Relaxed surfaces of ZnCd3Te4 (P63mc)

Miller indices refer to the conventional cell with roughly a = 9.0 Å, c = 7.4 Å. A slab's termination, or an adsorbate's site, needn't be the most stable one. Unless it was free, the lattice is the bulk crystal's, which may come from another functional.

A (11-20) slab (18 Cd, 24 Te and 6 Zn atoms), relaxed in r2SCAN+rVV10 with the first 16 atoms held:
48
Lattice="7.4393 0 0 0 15.6545 0 0 0 25.7695" pbc="T T F"
Te 4.602 6.47 11.709
Te 0.882 9.185 11.709
Cd 3.704 1.319 11.827
Cd 7.424 6.508 11.775
Cd 3.704 9.147 11.775
Cd 7.424 14.335 11.827
Te 0.882 1.358 11.893
Te 4.602 14.297 11.893
Zn 0.016 2.609 14.06
Te 4.813 2.609 14.06
Te 0.882 5.112 14.06
Cd 3.704 5.188 14.06
Te 4.602 10.542 14.06
Cd 7.424 10.466 14.06
Te 1.093 13.045 14.06
Zn 3.736 13.045 14.06
Te 0.788 1.446 7.033
Te 4.507 14.208 7.033
Te 4.538 6.271 7.203
Te 0.818 9.384 7.203
Cd 3.373 0.93 7.82
Cd 7.092 14.725 7.82
Cd 7.106 6.982 7.894
Cd 3.386 8.673 7.894
Cd 0.018 2.572 9.474
Te 1.079 5.207 9.523
Zn 3.753 5.268 9.488
Zn 0.034 10.386 9.488
Te 4.799 10.447 9.523
Cd 3.737 13.083 9.474
Te 4.607 2.732 9.556
Te 0.888 12.922 9.556
Te 0.903 1.335 16.199
Te 4.623 14.32 16.199
Cd 3.751 1.385 16.378
Cd 0.037 6.436 16.443
Te 4.614 6.491 16.394
Te 0.895 9.164 16.394
Cd 3.757 9.219 16.443
Cd 0.031 14.27 16.378
Cd 7.137 3.096 18
Zn 3.413 4.798 17.98
Zn 7.133 10.857 17.98
Cd 3.418 12.559 18
Te 4.532 2.624 18.767
Te 1.05 5.349 18.817
Te 4.769 10.305 18.817
Te 0.812 13.03 18.767

A (10-10) slab (12 Cd, 16 Te and 4 Zn atoms), relaxed in r2SCAN+rVV10:
32
Lattice="7.4393 0 0 0 9.0381 0 0 0 27.6374" pbc="T T F"
Te 0.734 0 7.017
Te 1.004 4.519 6.997
Cd 3.288 0 7.916
Zn 3.317 4.519 7.998
Cd 0.158 2.308 8.497
Cd 0.158 6.73 8.497
Te 4.669 2.353 8.557
Te 4.669 6.685 8.557
Te 0.95 2.362 11.225
Te 0.95 6.676 11.225
Cd 3.779 2.289 11.259
Cd 3.779 6.749 11.259
Cd 0.063 0 12.496
Zn 0.094 4.519 12.494
Te 4.68 0 12.639
Te 4.888 4.519 12.552
Te 0.96 4.519 14.998
Te 1.168 0 15.085
Zn 3.814 0 15.143
Cd 3.783 4.519 15.141
Cd 0.059 2.23 16.378
Te 4.67 2.157 16.412
Cd 0.059 6.808 16.378
Te 4.67 6.881 16.412
Te 0.949 2.166 19.081
Cd 3.878 2.211 19.14
Cd 3.878 6.827 19.14
Te 0.949 6.872 19.081
Zn 7.037 0 19.639
Cd 7.008 4.519 19.721
Te 4.723 0 20.64
Te 4.453 4.519 20.62

A (11-20) slab (18 Cd, 24 Te and 6 Zn atoms), relaxed in r2SCAN+rVV10:
48
Lattice="7.4393 0 0 0 15.6545 0 0 0 28.1208" pbc="T T F"
Te 0.807 1.447 7.099
Te 4.526 14.207 7.099
Cd 3.373 0.907 7.898
Cd 7.092 14.748 7.898
Te 1.065 5.416 9.263
Te 4.784 10.238 9.263
Cd 0.18 2.774 9.493
Cd 3.9 12.88 9.493
Te 4.701 2.739 9.555
Te 0.981 12.916 9.555
Zn 3.388 4.909 10.131
Zn 7.108 10.745 10.131
Cd 0.067 6.391 11.669
Te 4.655 6.514 11.729
Te 0.936 9.141 11.729
Cd 3.786 9.263 11.669
Cd 3.808 1.282 11.836
Cd 0.088 14.373 11.836
Te 0.972 1.402 11.868
Te 4.691 14.252 11.868
Zn 0.115 2.618 14.06
Te 4.899 2.599 14.06
Te 0.949 5.129 14.06
Cd 3.785 5.193 14.06
Cd 0.066 10.462 14.06
Te 4.668 10.526 14.06
Zn 3.835 13.037 14.06
Te 1.18 13.056 14.06
Cd 3.808 1.282 16.285
Te 0.972 1.402 16.253
Te 4.691 14.252 16.253
Cd 0.088 14.373 16.285
Te 4.655 6.514 16.392
Te 0.936 9.141 16.392
Cd 0.067 6.391 16.452
Cd 3.786 9.263 16.452
Zn 3.388 4.909 17.989
Zn 7.108 10.745 17.989
Te 4.701 2.739 18.566
Cd 0.18 2.774 18.628
Te 0.981 12.916 18.566
Cd 3.9 12.88 18.628
Te 1.065 5.416 18.858
Te 4.784 10.238 18.858
Cd 3.373 0.907 20.223
Cd 7.092 14.748 20.223
Te 0.807 1.447 21.022
Te 4.526 14.207 21.022

A (21-30) slab (24 Cd, 32 Te and 8 Zn atoms), relaxed in r2SCAN+rVV10:
64
Lattice="7.4393 0 0 0 23.9126 0 0 0 25.4279" pbc="T T F"
Te 0.83 0.956 7.029
Te 0.854 12.807 7.13
Te 4.823 10.093 7.612
Te 4.563 22.045 7.611
Cd 3.392 0.597 7.934
Cd 3.431 12.434 7.997
Zn 7.184 10.822 8.312
Cd 7.151 22.701 8.28
Te 1.078 5.26 8.415
Te 0.84 17.278 8.572
Cd 0.193 2.704 9.133
Cd 0.195 14.62 9.187
Te 4.712 2.69 9.253
Zn 3.392 4.925 9.382
Cd 3.383 16.852 9.428
Te 4.745 14.431 9.464
Te 0.944 9.408 10.148
Cd 3.799 9.45 10.137
Cd 3.781 21.371 10.207
Te 0.94 21.188 10.278
Cd 0.087 6.695 10.58
Te 4.672 6.781 10.671
Zn 0.101 18.648 10.663
Te 4.872 18.796 10.725
Te 0.964 1.787 11.72
Te 1.179 13.667 11.682
Cd 3.804 1.734 11.786
Zn 3.836 13.631 11.834
Cd 0.071 11.123 12.205
Cd 0.086 23.034 12.236
Te 4.673 11.158 12.256
Te 4.682 23.022 12.344
Te 0.962 17.971 13.084
Te 0.953 5.922 13.172
Cd 3.791 5.957 13.222
Cd 3.805 17.959 13.192
Zn 0.116 3.45 13.594
Cd 0.084 15.346 13.642
Te 4.898 3.414 13.746
Te 4.683 15.293 13.708
Te 1.153 22.197 14.703
Te 0.952 10.3 14.757
Cd 3.807 10.386 14.848
Zn 3.82 22.345 14.765
Cd 0.062 19.622 15.221
Te 4.66 19.805 15.15
Cd 0.079 7.63 15.291
Te 4.663 7.672 15.279
Cd 7.102 0.228 16
Te 1.026 2.649 15.964
Zn 7.111 12.155 16.046
Cd 3.915 2.461 16.241
Te 0.993 14.391 16.175
Cd 3.913 14.376 16.295
Te 4.56 23.715 16.856
Te 4.797 11.821 17.013
Zn 3.465 6.258 17.116
Cd 3.432 18.292 17.148
Cd 7.151 4.646 17.431
Cd 7.112 16.484 17.494
Te 1.104 6.987 17.816
Te 0.844 18.948 17.817
Te 4.574 4.274 18.298
Te 4.549 16.124 18.399
